Relaxed surfaces of B6P (R-3m)

Miller indices refer to the conventional cell with roughly a = 6.0 Å, c = 11.8 Å. A slab's termination, or an adsorbate's site, needn't be the most stable one. Unless it was free, the lattice is the bulk crystal's, which may come from another functional.

A (11-20) slab with B4P2 beyond the crystal's formula (B88P16), relaxed in r2SCAN+rVV10:
104
Lattice="7.9427 0 0 2.0853 10.2597 0 0 0 25.3897" pbc="T T F"
B 3.834 0.43 7.328
B 5.361 4.658 7.719
B 2.723 1.561 7.754
B 6.326 7.447 7.82
P 1.928 3.44 7.879
P 8.18 6.574 7.896
P 7.365 0.909 7.983
B 4.998 6.394 8.041
B 6.316 9.133 8.033
P 2.705 9.301 8.058
B 4.501 10.047 8.178
B 5.461 0.342 8.261
B 3.519 4.476 8.283
B 6.543 5.755 8.337
B 4.357 1.729 8.355
B 4.84 3.312 8.372
B 3.743 5.925 9.21
B 6.221 4.256 9.286
B 2.875 0.99 9.376
B 7.259 9.462 9.46
B 5.539 9.612 9.632
B 7.923 1.802 9.715
B 1.13 3.182 9.697
B 4.484 4.374 9.727
B 5.435 5.825 9.723
B 8.902 7.063 9.721
B 2.122 8.419 9.739
B 4.573 0.72 9.78
B 7.394 3.485 10.202
B 2.653 6.752 10.209
B 1.653 1.599 10.348
B 8.386 8.663 10.346
B 8.753 4.299 11.116
B 1.282 5.95 11.121
B 0.261 0.812 11.193
B 6.933 2.069 11.154
B 2.083 3.055 11.196
P 6.068 6.781 11.234
B 7.933 7.196 11.189
B 3.115 8.18 11.162
P 4.951 8.675 11.189
B 9.779 9.427 11.203
P 5.103 1.618 11.302
P 3.927 3.497 11.291
B 7.327 3.525 12.089
B 2.719 6.744 12.114
B 1.664 1.63 12.159
B 8.356 8.602 12.187
B 7.919 1.895 12.561
B 1.057 3.272 12.582
B 8.978 6.966 12.569
B 2.109 8.353 12.571
B 4.516 0.67 12.828
B 4.469 4.471 12.819
B 5.543 5.858 12.821
B 5.522 9.552 12.808
B 2.829 0.935 13.23
B 6.164 4.222 13.203
B 3.859 6.081 13.276
B 7.194 9.299 13.301
P 7.332 0.947 14.088
P 2.651 9.328 14.099
B 5.502 0.496 14.235
B 4.231 1.753 14.197
B 4.742 3.397 14.187
P 1.627 4.149 14.2
B 3.463 4.645 14.228
B 6.587 5.629 14.201
P 8.452 6.044 14.156
B 4.495 9.77 14.194
B 5.296 6.875 14.269
B 5.767 8.525 14.273
B 2.84 0.966 15.042
B 6.135 4.162 15.044
B 3.925 6.073 15.18
B 7.127 9.339 15.187
B 7.862 1.845 15.609
B 4.513 0.763 15.674
B 4.456 4.406 15.651
B 5.619 5.762 15.669
B 9.086 7 15.667
B 2.094 8.451 15.663
B 5.448 9.642 15.692
B 1.039 3.213 15.758
B 7.262 3.362 15.929
B 1.618 1.575 16.014
B 8.3 8.569 16.104
B 2.835 6.899 16.179
B 8.078 0.836 17.035
B 9.68 9.512 17.018
B 6.974 2.223 17.129
B 7.978 7.069 17.053
B 3.059 8.349 17.107
B 2.077 2.777 17.211
P 3.873 3.523 17.331
B 1.58 6.431 17.348
P 5.07 1.656 17.407
B 8.205 3.692 17.357
P 6.341 6.251 17.494
P 4.65 9.384 17.511
B 1.77 1.004 17.636
B 8.194 5.377 17.569
B 9.16 8.167 17.671
B 0.658 2.135 18.061

A (11-20) slab with P beyond the crystal's formula (B42P8), relaxed in r2SCAN+rVV10:
50
Lattice="5.2347 0 0 -1.5821 7.7835 0 0 0 24.4759" pbc="T T F"
B 2.619 0.001 7.398
P 1.014 3.17 7.592
P 2.642 4.614 7.589
B 0.855 0.051 7.88
B 1.772 1.443 7.866
B 1.881 6.34 7.866
B 2.798 7.731 7.88
B 3.285 1.268 8.741
B 0.368 6.516 8.741
B 1.828 0.398 9.294
B -0.001 3.507 9.252
B 3.654 4.276 9.252
B 1.825 7.385 9.294
B 3.769 2.582 9.739
B -0.115 5.202 9.74
B 0.011 2.468 10.693
B 2.685 3.791 10.675
B 0.969 3.992 10.675
B 3.642 5.315 10.693
P 0.819 0.752 10.839
P 2.834 7.031 10.839
B 3.75 2.568 11.649
B -0.097 5.216 11.649
B -0.006 3.508 12.071
B 3.659 4.275 12.071
B 1.832 0.384 12.405
B 1.82 7.4 12.405
B 3.311 1.324 12.827
B 0.341 6.46 12.827
P 1.007 3.14 13.637
P 2.645 4.644 13.637
B 4.376 0.101 13.801
B 1.815 1.424 13.783
B 1.837 6.36 13.783
B -0.725 7.683 13.801
B 3.292 1.31 14.737
B 0.36 6.474 14.736
B 1.828 0.385 15.224
B -0.002 3.494 15.182
B 3.654 4.29 15.182
B 1.825 7.399 15.224
B 3.776 2.624 15.735
B -0.124 5.16 15.735
B 0.054 2.449 16.61
B 0.971 3.841 16.596
B 2.681 3.944 16.596
B 3.598 5.335 16.61
P 0.812 0.722 16.884
P 2.837 7.061 16.887
B 4.442 3.89 17.078

A (11-20) slab with P beyond the crystal's formula (B42P8, net moment 2 μB), relaxed in r2SCAN+rVV10:
50
Lattice="5.2347 0 0 -1.5821 7.7835 0 0 0 24.4759" pbc="T T F"
B 1.068 7.771 7.388
P 2.742 4.65 7.491
P 1.146 3.174 7.74
B 0.87 0.031 7.878
B 1.786 1.406 7.867
B 1.9 6.328 7.882
B 2.807 7.716 7.876
B 3.294 1.257 8.744
B 0.383 6.504 8.725
B 3.644 4.283 9.238
B 1.828 0.389 9.29
B -0.001 3.505 9.267
B 1.834 7.372 9.287
B 3.772 2.577 9.74
B -0.116 5.202 9.737
B 0.01 2.465 10.7
B 2.689 3.79 10.671
B 0.97 3.994 10.682
B 3.642 5.313 10.688
P 0.82 0.747 10.835
P 2.832 7.028 10.839
B 3.748 2.57 11.649
B -0.097 5.216 11.647
B -0.005 3.507 12.075
B 3.658 4.277 12.07
B 1.832 0.385 12.401
B 1.821 7.398 12.406
B 3.313 1.322 12.827
B 0.342 6.459 12.829
P 1.007 3.145 13.641
P 2.647 4.647 13.637
B 4.372 0.102 13.805
B 1.817 1.427 13.776
B 1.837 6.363 13.788
B -0.726 7.681 13.794
B 3.289 1.315 14.736
B 0.361 6.473 14.739
B 1.828 0.387 15.209
B -0.002 3.503 15.185
B 3.645 4.303 15.189
B 1.835 7.393 15.238
B 3.767 2.635 15.732
B -0.139 5.171 15.751
B 0.04 2.486 16.609
B 0.956 3.86 16.598
B 2.672 3.959 16.6
B 3.579 5.348 16.594
P 0.68 0.718 16.736
P 2.737 7.026 16.985
B 4.411 3.904 17.088

A (11-20) slab with B4 beyond the crystal's formula (B100P16), relaxed in r2SCAN+rVV10:
116
Lattice="7.9427 0 0 2.0853 10.2597 0 0 0 26.6985" pbc="T T F"
B 7.823 2.124 7.548
B 0.905 3.315 7.577
B 5.813 4.934 7.643
B 4.215 5.334 7.645
B 9.123 6.948 7.594
B 2.205 8.14 7.565
B 1.388 1.833 8.01
B 8.64 8.429 8.027
B 7.174 3.77 8.055
B 2.853 6.494 8.069
P 4.88 1.615 8.637
P 5.148 8.644 8.639
B 8.108 0.852 8.762
B 6.715 2.134 8.84
B 2.059 3.167 8.843
B 1.921 9.411 8.775
P 3.941 3.66 8.895
P 6.088 6.607 8.897
B 7.97 7.094 8.86
B 3.313 8.129 8.855
B 8.681 4.358 8.952
B 1.347 5.904 8.965
B 1.653 1.642 9.777
B 8.375 8.615 9.793
B 7.275 3.513 9.873
B 2.754 6.752 9.886
B 7.874 1.877 10.214
B 2.153 8.383 10.235
B 1.03 3.247 10.274
B 9.001 7.016 10.296
B 4.487 0.728 10.364
B 5.541 9.516 10.369
B 4.471 4.459 10.537
B 5.557 5.82 10.542
B 2.803 0.899 10.846
B 7.222 9.346 10.86
B 6.156 4.195 10.988
B 3.874 6.083 11.004
B 5.52 0.518 11.8
P 7.374 0.968 11.812
B 4.211 1.739 11.811
B 5.817 8.517 11.83
B 4.503 9.727 11.801
B 4.748 3.388 11.888
P 1.599 4.161 11.851
B 3.448 4.634 11.908
B 6.585 5.643 11.909
P 8.439 6.117 11.891
B 5.281 6.878 11.907
P 2.644 9.277 11.851
B 2.805 0.924 12.732
B 6.167 4.194 12.819
B 7.219 9.326 12.77
B 3.863 6.077 12.856
B 4.493 0.69 13.204
B 5.524 9.568 13.22
B 4.487 4.443 13.286
B 5.553 5.821 13.303
B 7.925 1.874 13.396
B 1.048 3.252 13.412
B 8.985 7.005 13.495
B 2.097 8.387 13.478
B 1.672 1.618 13.843
B 7.311 3.501 13.879
B 8.344 8.628 13.929
B 2.731 6.771 13.966
B 0.254 0.817 14.791
P 5.039 1.578 14.808
B 6.893 2.052 14.789
B 2.087 3.061 14.79
P 3.936 3.534 14.847
B 8.73 4.306 14.81
P 4.976 8.678 14.847
B 1.325 5.956 14.887
P 6.104 6.727 14.887
B 7.958 7.176 14.898
B 3.118 8.228 14.897
B 9.746 9.437 14.869
B 1.661 1.612 15.695
B 7.322 3.5 15.71
B 8.341 8.609 15.839
B 2.733 6.796 15.853
B 7.921 1.874 16.157
B 1.065 3.235 16.162
B 8.991 6.967 16.334
B 2.079 8.439 16.329
B 4.477 0.679 16.402
B 4.506 4.448 16.424
B 5.604 5.818 16.485
B 5.468 9.571 16.463
B 2.782 0.943 16.812
B 6.203 4.181 16.826
B 3.883 6.053 16.921
B 7.188 9.34 16.906
B 4.188 1.791 17.733
B 4.797 3.337 17.747
B 5.508 0.6 17.839
P 7.39 1.088 17.801
P 1.595 4.035 17.804
B 4.308 9.825 17.844
B 3.477 4.528 17.856
B 6.763 5.561 17.859
B 5.37 6.843 17.937
B 5.7 8.543 17.923
P 8.598 6.079 18.062
P 2.473 9.311 18.059
B 2.682 1.201 18.63
B 6.304 3.924 18.643
B 4.148 5.861 18.689
B 6.923 9.526 18.672
B 4.355 0.747 19.104
B 1.32 2.361 19.053
B 7.665 2.76 19.056
B 4.63 4.38 19.122
B 5.416 9.815 19.134
B 5.655 5.571 19.151

A (11-20) slab with P beyond the crystal's formula (B90P16), relaxed in r2SCAN+rVV10:
106
Lattice="7.9427 0 0 2.0853 10.2597 0 0 0 25.3897" pbc="T T F"
B 7.932 1.976 6.917
B 1.052 3.172 6.917
B 1.494 1.692 7.47
B 7.491 3.455 7.476
B 9.468 7.731 7.851
P 4.926 1.572 8.054
P 4.06 3.572 8.069
P 6.084 6.734 8.079
P 4.975 8.639 8.057
B 0.173 0.772 8.192
B 6.778 2.037 8.209
B 2.208 3.106 8.209
B 8.82 4.373 8.194
B 3.131 8.233 8.35
B 1.92 9.375 8.349
B 9.166 6.029 8.355
B 7.927 7.139 8.356
B 1.679 1.63 9.174
B 7.305 3.509 9.182
B 2.679 6.782 9.226
B 8.391 8.611 9.201
B 7.903 1.867 9.599
B 1.086 3.274 9.601
B 4.477 0.7 9.733
B 5.503 9.554 9.729
B 4.503 4.431 9.755
B 5.564 5.832 9.752
B 8.957 7.007 9.766
B 2.111 8.383 9.761
B 3.876 6.049 10.226
B 7.196 9.343 10.202
B 2.812 0.926 10.257
B 6.168 4.203 10.272
B 5.522 0.513 11.146
B 5.805 8.515 11.149
P 7.376 0.986 11.214
B 4.216 1.744 11.158
B 4.76 3.385 11.177
P 1.612 4.149 11.221
B 3.463 4.619 11.17
B 6.571 5.636 11.196
B 5.273 6.872 11.17
B 4.497 9.749 11.175
P 8.412 6.073 11.294
P 2.652 9.319 11.287
B 2.813 0.938 12.125
B 6.167 4.185 12.132
B 3.855 6.072 12.119
B 7.221 9.323 12.11
B 4.507 0.695 12.54
B 5.533 9.561 12.545
B 4.476 4.443 12.575
B 5.542 5.815 12.578
B 7.936 1.88 12.811
B 1.059 3.252 12.815
B 8.971 6.999 12.849
B 2.087 8.393 12.845
B 1.68 1.623 13.271
B 7.311 3.51 13.257
B 2.722 6.757 13.264
B 8.343 8.631 13.28
P 5.066 1.622 14.096
P 4.968 8.635 14.102
B 0.263 0.823 14.22
B 6.907 2.059 14.194
B 2.072 3.075 14.22
P 3.923 3.545 14.169
B 8.718 4.309 14.213
B 1.319 5.951 14.231
P 6.102 6.709 14.175
B 7.956 7.181 14.243
B 3.124 8.206 14.215
B 9.758 9.439 14.24
B 7.31 3.492 15.118
B 2.723 6.769 15.132
B 1.659 1.646 15.164
B 8.368 8.611 15.187
B 4.521 0.688 15.624
B 7.914 1.863 15.638
B 1.033 3.264 15.635
B 5.509 9.572 15.628
B 9.001 6.994 15.657
B 2.117 8.4 15.661
B 4.449 4.42 15.789
B 5.575 5.828 15.79
B 2.856 0.913 16.164
B 6.173 4.186 16.208
B 3.856 6.065 16.215
B 7.172 9.343 16.189
B 5.551 0.555 17.034
B 4.312 1.666 17.035
B 5.701 8.579 17.04
B 4.489 9.722 17.04
B 4.659 3.322 17.196
B 3.327 4.589 17.181
B 6.7 5.658 17.181
B 5.362 6.923 17.197
P 7.394 0.96 17.31
P 1.475 4.123 17.321
P 8.552 6.123 17.336
P 2.645 9.316 17.332
B 6.096 10.223 17.539
B 5.987 4.24 17.913
B 4.041 6.003 17.92
B 4.483 4.523 18.472
B 5.546 5.718 18.473

A (11-20) slab with P beyond the crystal's formula (B90P16, net moment 2 μB), relaxed in r2SCAN+rVV10:
106
Lattice="7.9427 0 0 2.0853 10.2597 0 0 0 25.3897" pbc="T T F"
B 7.963 1.995 6.913
B 1.077 3.195 6.905
B 1.528 1.723 7.467
B 7.515 3.466 7.473
B 9.126 8.104 7.703
P 4.939 1.566 8.026
P 4.919 8.673 7.982
P 4.097 3.609 8.059
B 0.227 0.8 8.198
B 6.794 2.041 8.199
B 2.244 3.135 8.201
B 0.921 4.408 8.157
P 6.076 6.817 8.236
B 1.313 6.072 8.345
B 7.94 7.144 8.33
B 3.095 8.123 8.335
B 1.947 9.411 8.3
B 1.699 1.659 9.175
B 7.311 3.526 9.177
B 8.356 8.631 9.209
B 2.707 6.771 9.281
B 7.921 1.891 9.594
B 1.107 3.31 9.584
B 4.488 0.715 9.715
B 8.96 7.007 9.741
B 2.101 8.386 9.726
B 5.482 9.548 9.718
B 4.49 4.422 9.773
B 5.546 5.818 9.799
B 2.82 0.932 10.249
B 7.179 9.347 10.21
B 6.167 4.202 10.281
B 3.866 6.049 10.285
B 5.517 0.515 11.144
P 7.372 0.995 11.197
B 4.22 1.741 11.158
B 4.762 3.381 11.189
P 1.616 4.163 11.215
B 3.469 4.611 11.199
B 6.576 5.631 11.216
B 5.271 6.87 11.201
B 5.793 8.517 11.157
B 4.491 9.751 11.168
P 8.414 6.081 11.281
P 2.643 9.323 11.262
B 2.811 0.94 12.116
B 6.169 4.182 12.141
B 7.216 9.325 12.113
B 3.861 6.06 12.151
B 4.502 0.693 12.546
B 4.486 4.433 12.596
B 5.55 5.808 12.601
B 5.526 9.561 12.555
B 7.928 1.887 12.789
B 1.049 3.262 12.794
B 8.976 7.001 12.844
B 2.094 8.393 12.835
B 1.675 1.635 13.239
B 7.309 3.513 13.248
B 2.724 6.755 13.273
B 8.347 8.629 13.277
P 5.064 1.614 14.109
P 4.978 8.631 14.128
B 0.264 0.825 14.189
B 6.902 2.064 14.174
B 2.067 3.084 14.19
P 3.92 3.532 14.175
B 8.716 4.314 14.201
B 1.315 5.953 14.231
P 6.106 6.7 14.192
B 7.961 7.18 14.246
B 3.13 8.203 14.221
B 9.77 9.438 14.233
B 1.669 1.646 15.104
B 7.311 3.493 15.109
B 2.715 6.763 15.141
B 8.385 8.608 15.18
B 4.518 0.688 15.648
B 7.932 1.877 15.591
B 1.045 3.273 15.617
B 8.991 6.98 15.674
B 2.139 8.407 15.671
B 5.519 9.568 15.664
B 4.428 4.385 15.805
B 5.557 5.804 15.796
B 2.829 0.923 16.108
B 6.167 4.169 16.213
B 3.837 6.035 16.215
B 7.208 9.323 16.181
B 4.222 1.622 17.045
B 5.538 0.551 17.059
B 5.674 8.544 17.09
B 4.526 9.831 17.054
P 7.402 0.877 17.154
B 4.614 3.287 17.232
B 3.291 4.56 17.189
B 6.684 5.654 17.191
B 5.309 6.894 17.192
P 1.439 4.086 17.331
P 8.539 6.128 17.364
P 2.701 9.282 17.407
B 6.437 9.85 17.687
B 5.963 4.229 17.917
B 4.007 5.972 17.922
B 4.458 4.5 18.484
B 5.515 5.7 18.477

A (11-20) slab with B2P2 beyond the crystal's formula (B86P16, net moment 1.8 μB), relaxed in r2SCAN+rVV10:
102
Lattice="5.2347 0 0 2.0706 15.5671 0 0 0 24.4759" pbc="T T F"
B 5.604 7.262 7.173
B 1.697 8.286 7.173
B 2.623 0.002 7.371
P 1.044 3.222 7.599
P 2.675 4.727 7.561
P 4.645 10.837 7.553
P 6.282 12.348 7.555
B 0.858 0.074 7.845
B 1.825 6.489 7.774
B 5.477 9.067 7.767
B 5.536 14.103 7.848
B 6.454 15.495 7.842
B 1.778 1.464 7.853
B 4.43 7.679 8.116
B 2.872 7.876 8.119
B 3.284 1.273 8.725
B 4.026 14.298 8.713
B 5.576 6.487 8.799
B 1.728 9.073 8.79
B 3.662 11.248 9.232
B 2.059 12.049 9.224
B 1.824 0.402 9.271
B 5.244 3.52 9.252
B 3.644 4.316 9.256
B 1.813 7.364 9.329
B 5.488 8.198 9.324
B 5.484 15.167 9.267
B 3.77 2.596 9.722
B 3.536 12.97 9.698
B 5.133 5.194 9.791
B 2.172 10.373 9.769
B 5.242 2.471 10.691
B 2.686 3.792 10.683
B 0.971 3.985 10.694
B 3.643 5.308 10.719
B 3.662 10.254 10.696
B 6.334 11.583 10.667
B 4.62 11.773 10.657
B 2.063 13.1 10.666
P 0.822 0.756 10.82
P 6.489 14.82 10.815
P 2.831 7.014 10.862
P 4.467 8.542 10.857
B 3.559 13.001 11.622
B 3.75 2.568 11.652
B 5.138 5.209 11.681
B 2.165 10.356 11.652
B 5.229 3.497 12.086
B 3.654 4.268 12.092
B 3.648 11.298 12.061
B 2.08 12.071 12.055
B 1.832 0.395 12.39
B 1.817 7.388 12.421
B 5.483 8.161 12.415
B 5.478 15.191 12.384
B 3.311 1.323 12.824
B 1.732 9.103 12.824
B 3.994 14.25 12.795
B 5.573 6.457 12.854
P 4.664 10.917 13.619
P 6.3 12.445 13.614
P 1.005 3.135 13.656
P 2.642 4.639 13.661
B 4.375 0.1 13.793
B 1.819 1.421 13.785
B 1.834 6.359 13.81
B 4.512 7.686 13.819
B 2.797 7.876 13.809
B 5.469 9.205 13.78
B 5.488 14.151 13.757
B 2.926 15.473 13.782
B 1.725 9.086 14.707
B 3.999 14.265 14.685
B 3.291 1.296 14.754
B 5.595 6.489 14.778
B 2.084 12.095 15.147
B 1.817 0.372 15.224
B 5.237 3.49 15.205
B 3.647 4.292 15.209
B 5.47 8.211 15.244
B 3.643 11.261 15.151
B 5.487 15.143 15.22
B 1.838 7.41 15.252
B 2.169 10.386 15.686
B 3.556 12.972 15.677
B 3.777 2.618 15.751
B 5.106 5.161 15.763
B 6.26 11.583 16.357
B 4.702 11.779 16.36
B 5.283 2.428 16.623
B 0.968 3.818 16.63
B 2.678 3.964 16.634
B 3.596 5.356 16.628
B 3.654 10.392 16.709
B 2.072 12.97 16.701
P 0.782 0.67 16.877
P 2.85 7.111 16.921
P 4.486 8.622 16.923
P 6.457 14.731 16.915
B 4.438 3.89 17.105
B 2.2 11.173 17.303
B 3.528 12.197 17.303

A (11-20) slab with B4P6 beyond the crystal's formula (B88P20), relaxed in r2SCAN+rVV10:
108
Lattice="8.598 0 0 4.1503 9.4777 0 0 0 28.574" pbc="T T F"
P 10.746 8.736 7.864
B 7.508 3.03 8.42
B 7.331 1.239 8.543
P 3.881 7.48 8.81
B 8.705 2.156 9.04
B 6.188 2.413 9.087
P 3.28 0.428 9.552
P 3.074 4.27 9.646
P 9.699 5.278 9.593
B 8.499 3.756 9.726
B 6.712 3.972 9.725
P 9.492 9.014 9.787
B 4.214 5.763 9.856
B 8.302 0.794 9.996
B 6.481 1.016 10.032
B 6.105 5.576 9.961
B 6.349 8.412 9.992
B 4.531 8.745 10.054
B 8.961 2.335 10.766
B 6.022 2.503 10.81
B 6.737 6.985 10.773
B 3.773 7.223 10.845
B 7.534 3.34 11.21
B 5.184 6.239 11.224
B 3.185 1.461 11.308
B 7.468 1.58 11.324
B 3.209 3.253 11.314
B 9.561 6.182 11.336
B 5.303 7.957 11.316
B 9.58 7.93 11.369
B 4.66 2.313 11.838
B 1.725 2.429 11.817
B 8.088 7.142 11.848
B 11.03 7.045 11.869
B 2.355 3.908 12.746
B 4.025 0.811 12.751
B 2.25 1.029 12.757
B 4.127 3.695 12.761
P 7.407 4.323 12.826
P 5.323 5.166 12.81
B 10.402 5.548 12.761
B 8.625 5.77 12.78
B 10.507 8.452 12.783
B 8.725 8.649 12.765
P 7.569 0.462 12.857
P 5.188 9.046 12.854
B 4.676 2.301 13.714
B 1.701 2.428 13.71
B 11.05 7.045 13.725
B 8.077 7.171 13.724
B 3.201 3.233 14.141
B 3.177 1.489 14.159
B 9.553 6.231 14.156
B 9.58 7.98 14.174
B 7.472 1.506 14.433
B 7.496 3.25 14.415
B 5.243 6.236 14.4
B 5.271 7.985 14.418
B 3.773 7.172 14.849
B 8.973 2.311 14.864
B 5.997 2.438 14.86
B 6.747 7.046 14.85
P 3.266 0.416 15.748
P 3.104 4.277 15.717
P 9.635 5.17 15.72
B 8.318 0.83 15.828
B 6.546 1.044 15.813
B 8.424 3.71 15.817
B 6.648 3.928 15.824
B 6.099 5.568 15.809
B 4.316 5.765 15.791
B 6.198 8.447 15.794
B 4.421 8.668 15.813
P 9.5 9.05 15.764
B 6.013 2.426 16.736
B 6.735 7.075 16.726
B 3.794 7.172 16.705
B 8.948 2.31 16.757
B 3.205 3.159 17.25
B 5.243 6.287 17.205
B 5.263 8.034 17.238
B 7.464 1.486 17.26
B 7.488 3.278 17.266
B 9.52 6.259 17.258
B 3.139 1.399 17.364
B 9.639 7.977 17.35
B 11.05 6.994 17.729
B 4.651 2.236 17.764
B 1.712 2.404 17.808
B 8.086 7.232 17.801
B 4.192 3.723 18.542
B 10.292 5.472 18.52
B 2.371 3.945 18.578
B 8.475 5.805 18.582
B 8.718 8.641 18.613
B 10.61 8.454 18.718
B 3.961 0.767 18.849
B 2.174 0.983 18.848
P 5.332 5.202 18.787
P 7.599 0.469 18.928
P 7.394 4.311 19.022
P 5.124 8.939 18.981
B 4.485 2.326 19.487
B 1.968 2.583 19.534
P 10.942 6.736 19.764
B 3.342 3.5 20.031
B 3.165 1.709 20.154
P 4.078 5.481 20.71
